Relaxed crystal structures

KGdPdO3 (C2/m), relaxed in r2SCAN:
{"group": "C2/m", "cell": {"a": 13.033, "b": 3.908, "c": 7.337, "beta": 104.48}, "sites": [["K", "4i", 0.1436, 0, 0.0635], ["Gd", "4i", 0.15, 0, 0.5768], ["Pd", "4i", 0.4929, 0, 0.7245], ["O", "4i", 0.0064, 0, 0.3115], ["O", "4i", 0.3293, 0, 0.6319], ["O", "4i", 0.3471, 0, 0.2268]]}

KGdPdO3 (C2/m), relaxed in r2SCAN:
{"group": "C2/m", "cell": {"a": 19.273, "b": 3.309, "c": 5.698, "beta": 100.21}, "sites": [["K", "4i", 0.7207, 0, 0.2382], ["Gd", "4i", 0.595, 0, 0.662], ["Pd", "4i", 0.075, 0, 0.1015], ["O", "4i", 0.9841, 0, 0.2423], ["O", "4i", 0.1351, 0, 0.4333], ["O", "4i", 0.1559, 0, 0.9158]]}

GdTiSbO6 (Pna21), relaxed in r2SCAN:
{"group": "Pna2_1", "cell": {"a": 10.97, "b": 5.286, "c": 7.416}, "sites": [["Gd", "4a", 0.0437, 0.5432, 0.25], ["Ti", "4a", 0.1455, 0.0475, 0.9966], ["Sb", "4a", 0.1405, 0.0434, 0.5067], ["O", "4a", 0.9719, 0.245, 0.0412], ["O", "4a", 0.9796, 0.2278, 0.4624], ["O", "4a", 0.2049, 0.3785, 0.0627], ["O", "4a", 0.215, 0.3732, 0.4374], ["O", "4a", 0.1442, 0.9388, 0.2498], ["O", "4a", 0.8797, 0.831, 0.2535]]}

GdSnSbO6 (P312), relaxed in r2SCAN:
{"group": "P312", "cell": {"a": 5.307, "c": 4.943}, "sites": [["Gd", "1a", 0, 0, 0], ["Sn", "1d", "1/3", "2/3", 0.5], ["Sb", "1f", "2/3", "1/3", 0.5], ["O", "6l", 0.9895, 0.354, 0.2774]]}

GdTiSbO6 (Pna21), relaxed in HSE06:
{"group": "Pna2_1", "cell": {"a": 10.945, "b": 5.281, "c": 7.398}, "sites": [["Gd", "4a", 0.0437, 0.5438, 0.25], ["Ti", "4a", 0.1455, 0.0473, 0.9966], ["Sb", "4a", 0.1402, 0.0433, 0.5066], ["O", "4a", 0.9727, 0.2438, 0.0407], ["O", "4a", 0.9798, 0.2277, 0.4631], ["O", "4a", 0.2059, 0.3762, 0.0621], ["O", "4a", 0.2153, 0.3722, 0.439], ["O", "4a", 0.1437, 0.9396, 0.2499], ["O", "4a", 0.8797, 0.8336, 0.2538]]}

Gd2TeO6 (P212121), relaxed in r2SCAN:
{"group": "P2_12_12_1", "cell": {"a": 5.333, "b": 9.181, "c": 10.048}, "sites": [["Gd", "4a", 0.0225, 0.104, 0.0388], ["Gd", "4a", 0.0363, 0.2172, 0.6358], ["Te", "4a", 0.0401, 0.4952, 0.1467], ["O", "4a", 0.0798, 0.8474, 0.4726], ["O", "4a", 0.1663, 0.9474, 0.2056], ["O", "4a", 0.1845, 0.639, 0.2601], ["O", "4a", 0.1863, 0.6392, 0.6783], ["O", "4a", 0.2273, 0.113, 0.431], ["O", "4a", 0.2448, 0.5852, 0.0071]]}
